Relaxed surfaces of In7Te (Fm-3m)

Miller indices refer to the conventional cell with roughly a = 9.7 Å. A slab's termination, or an adsorbate's site, needn't be the most stable one. Unless it was free, the lattice is the bulk crystal's, which may come from another functional.

A (111) slab (14 In and 2 Te atoms), relaxed in RPBE with the first 8 atoms held:
16
Lattice="6.9882 0 0 -3.4941 6.0519 0 0 0 22.8987" pbc="T T F"
In 1.747 1.009 10.023
In 5.241 1.009 10.023
Te 0 4.035 10.023
In 3.494 4.035 10.023
In 0 0 12.876
In 3.494 0 12.876
In -1.747 3.026 12.876
In 1.747 3.026 12.876
In 0 2.033 7.193
In -1.733 5.035 7.193
In 1.733 5.035 7.193
In 3.494 2.017 7.36
Te 3.494 2.017 15.549
In 0 1.993 15.73
In -1.768 5.055 15.73
In 1.768 5.055 15.73

A (111) slab (14 In and 2 Te atoms), relaxed in RPBE with the first 8 atoms held:
16
Lattice="6.9882 0 0 -3.4941 6.0519 0 0 0 22.8987" pbc="T T F"
In 0 1.993 5.918
In -1.768 5.055 5.918
In 1.768 5.055 5.918
Te 3.494 2.017 6.1
In 0 0 8.773
In 3.494 0 8.773
In -1.747 3.026 8.773
In 1.747 3.026 8.773
In 1.703 0.983 11.502
In 5.286 0.983 11.502
In 3.494 4.086 11.502
Te 0 4.035 11.772
In 3.494 2.017 14.084
In 0 2.026 14.446
In -1.74 5.039 14.446
In 1.74 5.039 14.446

A (111) slab with CO added as an adsorbate (1 C, 14 In, 1 O and 2 Te atoms), relaxed in RPBE with the first 8 atoms held:
18
Lattice="6.9882 0 0 -3.4941 6.0519 0 0 0 22.8987" pbc="T T F"
In 0 1.993 5.918
In -1.768 5.055 5.918
In 1.768 5.055 5.918
Te 3.494 2.017 6.1
In 0 0 8.773
In 3.494 0 8.773
In -1.747 3.026 8.773
In 1.747 3.026 8.773
In 1.699 0.981 11.452
In 5.289 0.981 11.451
In 3.494 4.089 11.451
Te 0 4.035 11.682
In 3.494 2.015 14.051
In 0 1.978 14.357
In -1.78 5.059 14.358
In 1.781 5.059 14.356
C 3.436 5.314 18.87
O -0.135 0.336 19.244

A (111) slab with CO added as an adsorbate (1 C, 14 In, 1 O and 2 Te atoms), relaxed in RPBE with the first 8 atoms held:
18
Lattice="6.9882 0 0 -3.4941 6.0519 0 0 0 22.8987" pbc="T T F"
In 0 2.033 5.943
In -1.733 5.035 5.943
In 1.733 5.035 5.943
In 3.494 2.017 6.11
In 1.747 1.009 8.773
In 5.241 1.009 8.773
Te 0 4.035 8.773
In 3.494 4.035 8.773
In 3.492 6.049 11.422
In 3.491 0.052 11.554
In 1.793 2.998 11.555
In 5.193 2.994 11.554
Te 3.492 2.015 14.229
In 0 1.98 14.324
In -1.782 5.052 14.319
In 1.77 5.058 14.328
C 4.274 0.128 18.73
O 3.305 0.424 19.252

A (111) slab (14 In and 2 Te atoms), relaxed in RPBE with the first 8 atoms held:
16
Lattice="6.9882 0 0 -3.4941 6.0519 0 0 0 22.8987" pbc="T T F"
In 0 2.033 5.943
In -1.733 5.035 5.943
In 1.733 5.035 5.943
In 3.494 2.017 6.11
In 1.747 1.009 8.773
In 5.241 1.009 8.773
Te 0 4.035 8.773
In 3.494 4.035 8.773
In 3.492 6.049 11.422
In 3.491 0.052 11.554
In 1.793 2.998 11.555
In 5.193 2.994 11.554
Te 3.492 2.015 14.229
In 0 1.98 14.324
In -1.782 5.052 14.319
In 1.77 5.058 14.328

A (111) slab with CO2H added as an adsorbate (1 C, 1 H, 14 In, 2 O and 2 Te atoms), relaxed in RPBE with the first 8 atoms held:
20
Lattice="6.9882 0 0 -3.4941 6.0519 0 0 0 22.8987" pbc="T T F"
In 0 1.993 5.918
In -1.768 5.055 5.918
In 1.768 5.055 5.918
Te 3.494 2.017 6.1
In 0 0 8.773
In 3.494 0 8.773
In -1.747 3.026 8.773
In 1.747 3.026 8.773
In 1.689 1.032 11.541
In 5.222 1.006 11.575
In 3.449 4.038 11.653
Te -0.033 4.124 11.69
In -0.025 2.021 14.32
In -1.737 5.051 14.408
In 3.535 1.821 14.526
In 1.799 4.949 14.665
C 3.238 2.548 16.771
O 2.653 3.581 17.094
O 3.767 1.725 17.731
H 3.575 2.137 18.607

A (111) slab with CO2H added as an adsorbate (1 C, 1 H, 14 In, 2 O and 2 Te atoms), relaxed in RPBE with the first 8 atoms held:
20
Lattice="6.9882 0 0 -3.4941 6.0519 0 0 0 22.8987" pbc="T T F"
In 0 2.033 5.943
In -1.733 5.035 5.943
In 1.733 5.035 5.943
In 3.494 2.017 6.11
In 1.747 1.009 8.773
In 5.241 1.009 8.773
Te 0 4.035 8.773
In 3.494 4.035 8.773
In 0.024 0.016 11.429
In 3.523 0.177 11.554
In 1.756 3.048 11.668
In -1.662 3.132 11.71
Te 3.597 2.236 14.278
In 1.916 5.287 14.284
In -1.601 5.245 14.614
In 0.135 2.104 14.68
C -0.277 3.071 16.826
O -0.828 4.167 16.98
O 0.094 2.344 17.919
H -0.172 2.859 18.717

A (111) slab with O added as an adsorbate (14 In, 1 O and 2 Te atoms), relaxed in RPBE with the first 8 atoms held:
17
Lattice="6.9882 0 0 -3.4941 6.0519 0 0 0 22.8987" pbc="T T F"
In 0 1.993 5.918
In -1.768 5.055 5.918
In 1.768 5.055 5.918
Te 3.494 2.017 6.1
In 0 0 8.773
In 3.494 0 8.773
In -1.747 3.026 8.773
In 1.747 3.026 8.773
In 1.747 1.009 11.496
In 5.36 1.039 11.455
In 3.58 4.122 11.456
Te 0.079 4.08 11.591
In 3.566 2.058 14.069
In 1.84 5.096 14.141
In 0.134 2.026 14.595
In -1.672 5.154 14.599
O -1.747 3.025 15.068

A (111) slab with O added as an adsorbate (14 In, 1 O and 2 Te atoms), relaxed in RPBE with the first 8 atoms held:
17
Lattice="6.9882 0 0 -3.4941 6.0519 0 0 0 22.8987" pbc="T T F"
In 0 2.033 5.943
In -1.733 5.035 5.943
In 1.733 5.035 5.943
In 3.494 2.017 6.11
In 1.747 1.009 8.773
In 5.241 1.009 8.773
Te 0 4.035 8.773
In 3.494 4.035 8.773
In 0 0 11.561
In -1.736 3.032 11.598
In 1.736 3.032 11.598
In 0 6.039 11.598
Te 3.494 2.017 14.131
In 0 1.946 14.605
In -1.808 5.078 14.604
In 1.808 5.078 14.604
O 0 4.034 15.232

A (111) slab with O added as an adsorbate (14 In, 1 O and 2 Te atoms), relaxed in RPBE with the first 8 atoms held:
17
Lattice="6.9882 0 0 -3.4941 6.0519 0 0 0 22.8987" pbc="T T F"
In 0 2.033 5.943
In -1.733 5.035 5.943
In 1.733 5.035 5.943
In 3.494 2.017 6.11
In 1.747 1.009 8.773
In 5.241 1.009 8.773
Te 0 4.035 8.773
In 3.494 4.035 8.773
In -3.494 6.051 11.503
In -1.709 3.047 11.635
In 1.708 3.047 11.635
In 0 6.009 11.637
Te 3.494 2.023 14.113
In -0.001 2.053 14.699
In -1.721 5.03 14.693
In 1.72 5.031 14.693
O -0.001 0.003 15.443

A (111) slab with H added as an adsorbate (1 H, 14 In and 2 Te atoms), relaxed in RPBE with the first 8 atoms held:
17
Lattice="6.9882 0 0 -3.4941 6.0519 0 0 0 22.8987" pbc="T T F"
In 0 1.993 5.918
In -1.768 5.055 5.918
In 1.768 5.055 5.918
Te 3.494 2.017 6.1
In 0 0 8.773
In 3.494 0 8.773
In -1.747 3.026 8.773
In 1.747 3.026 8.773
In 1.752 1.011 11.435
In 5.366 0.993 11.474
In 3.543 4.151 11.474
Te 0.029 4.052 11.827
In 3.609 2.083 13.96
In 2.001 5.189 14.361
In 0.245 2.098 14.497
In -1.553 5.213 14.498
H 5.213 3.009 14.878

A (111) slab with H added as an adsorbate (1 H, 14 In and 2 Te atoms), relaxed in RPBE with the first 8 atoms held:
17
Lattice="6.9882 0 0 -3.4941 6.0519 0 0 0 22.8987" pbc="T T F"
In 0 2.033 5.943
In -1.733 5.035 5.943
In 1.733 5.035 5.943
In 3.494 2.017 6.11
In 1.747 1.009 8.773
In 5.241 1.009 8.773
Te 0 4.035 8.773
In 3.494 4.035 8.773
In 3.486 5.947 11.51
In -0.01 6.047 11.528
In 1.813 3.006 11.596
In 5.137 3.01 11.598
H -0.043 2.007 12.457
Te 3.492 2.206 14.256
In -1.779 5.172 14.339
In 1.773 5.154 14.334
In -0.028 2.121 14.731

A (111) slab with H added as an adsorbate (1 H, 14 In and 2 Te atoms), relaxed in RPBE with the first 8 atoms held:
17
Lattice="6.9882 0 0 -3.4941 6.0519 0 0 0 22.8987" pbc="T T F"
In 0 1.993 5.918
In -1.768 5.055 5.918
In 1.768 5.055 5.918
Te 3.494 2.017 6.1
In 0 0 8.773
In 3.494 0 8.773
In -1.747 3.026 8.773
In 1.747 3.026 8.773
In 1.749 1.015 11.619
In 5.23 1.015 11.624
In 3.489 4.029 11.619
Te -0.005 4.037 11.707
In -0.002 2.032 14.443
In -1.745 5.042 14.444
In 1.733 5.038 14.443
In 3.494 2.017 14.561
H 3.491 2.019 16.367

A (111) slab with OH added as an adsorbate (1 H, 14 In, 1 O and 2 Te atoms), relaxed in RPBE with the first 8 atoms held:
18
Lattice="6.9882 0 0 -3.4941 6.0519 0 0 0 22.8987" pbc="T T F"
In 0 1.993 5.918
In -1.768 5.055 5.918
In 1.768 5.055 5.918
Te 3.494 2.017 6.1
In 0 0 8.773
In 3.494 0 8.773
In -1.747 3.026 8.773
In 1.747 3.026 8.773
In 1.681 0.971 11.467
In 5.308 0.971 11.467
Te 0 4.034 11.455
In 3.494 4.111 11.468
In 3.494 2.015 13.917
In 0 2.057 14.4
In -1.712 5.022 14.397
In 1.712 5.021 14.398
O 3.494 6.05 15.755
H 3.494 6.049 16.729

A (111) slab with OH added as an adsorbate (1 H, 14 In, 1 O and 2 Te atoms), relaxed in RPBE with the first 8 atoms held:
18
Lattice="6.9882 0 0 -3.4941 6.0519 0 0 0 22.8987" pbc="T T F"
In 0 1.993 5.918
In -1.768 5.055 5.918
In 1.768 5.055 5.918
Te 3.494 2.017 6.1
In 0 0 8.773
In 3.494 0 8.773
In -1.747 3.026 8.773
In 1.747 3.026 8.773
In 1.695 0.979 11.456
In 5.293 0.978 11.457
In 3.494 4.094 11.456
Te -0.001 4.034 11.619
In 3.494 2.017 13.998
In 0 1.941 14.389
In -1.812 5.08 14.389
In 1.813 5.08 14.389
O -0.002 4.034 15.669
H -0.003 4.034 16.644

A (111) slab with OH added as an adsorbate (1 H, 14 In, 1 O and 2 Te atoms), relaxed in RPBE with the first 8 atoms held:
18
Lattice="6.9882 0 0 -3.4941 6.0519 0 0 0 22.8987" pbc="T T F"
In 0 1.993 5.918
In -1.768 5.055 5.918
In 1.768 5.055 5.918
Te 3.494 2.017 6.1
In 0 0 8.773
In 3.494 0 8.773
In -1.747 3.026 8.773
In 1.747 3.026 8.773
In 1.732 1 11.521
In 5.256 1 11.521
In 3.494 4.052 11.521
Te 0 4.035 11.663
In 0 1.998 14.37
In -1.764 5.053 14.37
In 1.764 5.053 14.37
In 3.494 2.017 14.544
O 3.494 2.017 16.594
H 3.494 2.017 17.558

A (111) slab with C added as an adsorbate (1 C, 14 In and 2 Te atoms), relaxed in RPBE with the first 8 atoms held:
17
Lattice="6.9882 0 0 -3.4941 6.0519 0 0 0 22.8987" pbc="T T F"
In 0 2.033 5.943
In -1.733 5.035 5.943
In 1.733 5.035 5.943
In 3.494 2.017 6.11
In 1.747 1.009 8.773
In 5.241 1.009 8.773
Te 0 4.035 8.773
In 3.494 4.035 8.773
In 0 0 11.682
In -1.709 3.048 11.741
In 1.709 3.048 11.742
In 0 6.008 11.742
Te 3.495 2.018 14.258
In 0 1.868 14.641
In -1.876 5.118 14.641
In 1.876 5.118 14.641
C 0 4.035 14.902
